Relaxed structures: F-43m BN(100) on Fm-3m SrO(100)

2 cells of BN(100) on 1 of SrO(100), with [001] along [011]; the film is strained by +0.8% and +0.8% in the plane and −0.4% along its normal. The learned potential PET-MAD placed the film on the substrate, for up to three pairs of terminations. DFT then relaxed up to 6 Å on each side of the interface, with the rest of the substrate held and the rest of the film rigid, and the same atoms of each slab alone.

The interface (16 B, 16 N, 7 O and 7 Sr atoms), relaxed in r2SCAN+rVV10:
46
Lattice="3.6408 0 0 0 3.6408 0 0 0 44.8" pbc="T T F"
Sr 3.64 0 7.155
O 1.819 1.816 7.226
O 3.639 0.001 9.707
Sr 1.821 1.822 9.705
Sr 0 0 12.287
O 1.82 1.82 12.287
O 0 0 14.861
Sr 1.82 1.82 14.861
Sr 0 0 17.436
O 1.82 1.82 17.436
O 3.634 0.008 19.989
Sr 1.806 1.836 19.99
O 1.745 1.899 22.565
Sr 3.6 0.043 22.658
B 1.897 1.746 24.009
N 1.126 0.767 24.686
N 2.877 2.518 24.686
B 0.16 1.65 25.592
B 1.993 3.484 25.592
N 2.914 0.73 26.495
N 1.073 2.571 26.491
B 1.991 1.653 27.388
B 0.173 3.471 27.393
N 1.082 0.741 28.289
N 2.903 2.562 28.289
B 0.172 1.651 29.189
B 1.993 3.472 29.189
N 2.903 0.741 30.088
N 1.082 2.562 30.088
B 1.993 1.651 30.988
B 0.172 3.472 30.988
N 1.082 0.741 31.887
N 2.903 2.562 31.887
B 0.172 1.651 32.786
B 1.993 3.472 32.786
N 2.903 0.741 33.686
N 1.082 2.562 33.686
B 1.993 1.651 34.571
B 0.173 3.472 34.572
N 1.092 0.751 35.475
N 2.892 2.551 35.475
B 0.172 1.651 36.38
B 1.992 3.473 36.38
N 2.912 0.729 37.28
N 1.07 2.571 37.283
B 0.17 3.471 37.658

The strained slab of F-43m BN(100) alone (16 B and 16 N atoms), relaxed in r2SCAN+rVV10:
32
Lattice="3.6408 0 0 0 3.6408 0 0 0 26.88" pbc="T T F"
B 1.955 1.691 6.743
N 1.058 0.793 7.131
N 2.853 2.587 7.131
B 0.135 1.69 8.033
B 1.956 3.511 8.033
N 2.877 0.77 8.944
N 1.035 2.611 8.944
B 1.956 1.69 9.841
B 0.135 3.511 9.843
N 1.046 0.78 10.74
N 2.866 2.601 10.74
B 0.135 1.69 11.64
B 1.956 3.511 11.64
N 2.866 0.78 12.539
N 1.046 2.601 12.539
B 1.956 1.69 13.438
B 0.135 3.511 13.438
N 1.046 0.78 14.338
N 2.866 2.601 14.338
B 0.135 1.69 15.237
B 1.956 3.511 15.237
N 2.866 0.78 16.137
N 1.046 2.601 16.137
B 1.956 1.69 17.022
B 0.136 3.511 17.023
N 1.055 0.79 17.926
N 2.855 2.59 17.926
B 0.135 1.69 18.831
B 1.955 3.512 18.831
N 2.876 0.768 19.731
N 1.034 2.61 19.734
B 0.133 3.51 20.109
